Relaxed crystal structures

Ca2PbSnTe4 (R-3m), relaxed in r2SCAN+rVV10:
{"group": "R-3m", "cell": {"a": 4.514, "c": 44.671}, "sites": [["Sn", "3a", 0, 0, 0], ["Pb", "3b", 0, 0, 0.5], ["Ca", "6c", 0, 0, 0.2508], ["Te", "6c", 0, 0, 0.1232], ["Te", "6c", 0, 0, 0.3748]]}

SrCa2SnTe4 (I4/mmm), relaxed in r2SCAN+rVV10:
{"group": "I4/mmm", "cell": {"a": 6.433, "c": 12.907}, "sites": [["Sn", "2a", 0, 0, 0], ["Sr", "2b", 0, 0, 0.5], ["Ca", "4d", 0, 0.5, 0.25], ["Te", "4c", 0, 0.5, 0], ["Te", "4e", 0, 0, 0.2451]]}

SrCa2SnTe4 (R-3m), relaxed in r2SCAN+rVV10:
{"group": "R-3m", "cell": {"a": 4.548, "c": 89.198}, "sites": [["Te", "3a", 0, 0, 0], ["Te", "3b", 0, 0, 0.5], ["Ca", "6c", 0, 0, 0.0613], ["Te", "6c", 0, 0, 0.1262], ["Ca", "6c", 0, 0, 0.187], ["Te", "6c", 0, 0, 0.2519], ["Sn", "6c", 0, 0, 0.3131], ["Te", "6c", 0, 0, 0.3742], ["Sr", "6c", 0, 0, 0.4372]]}

Sr2PbSnTe4 (R-3m), relaxed in r2SCAN+rVV10:
{"group": "R-3m", "cell": {"a": 4.629, "c": 45.696}, "sites": [["Sn", "3a", 0, 0, 0], ["Pb", "3b", 0, 0, 0.5], ["Sr", "6c", 0, 0, 0.2507], ["Te", "6c", 0, 0, 0.1255], ["Te", "6c", 0, 0, 0.3728]]}

Ca2SnGeTe4 (R3m), relaxed in r2SCAN+rVV10:
{"group": "R3m", "cell": {"a": 4.416, "c": 43.593}, "sites": [["Ge", "3a", 0, 0, 0], ["Te", "3a", 0, 0, 0.1237], ["Ca", "3a", 0, 0, 0.2517], ["Te", "3a", 0, 0, 0.3707], ["Ca", "3a", 0, 0, 0.5001], ["Te", "3a", 0, 0, 0.6285], ["Sn", "3a", 0, 0, 0.7468], ["Te", "3a", 0, 0, 0.8759]]}

SnGeSi2As4 (C2/m), relaxed in r2SCAN+rVV10:
{"group": "C2/m", "cell": {"a": 13.228, "b": 7.616, "c": 7.799, "beta": 90.18}, "sites": [["Sn", "4i", -0.0003, 0, 0.1746], ["Ge", "4i", 0.4993, 0, 0.157], ["Si", "8j", 0.2506, 0.2493, 0.1513], ["As", "4i", 0.1811, 0, 0.2988], ["As", "4i", 0.6709, 0, 0.2864], ["As", "8j", 0.4072, 0.2343, 0.3059]]}
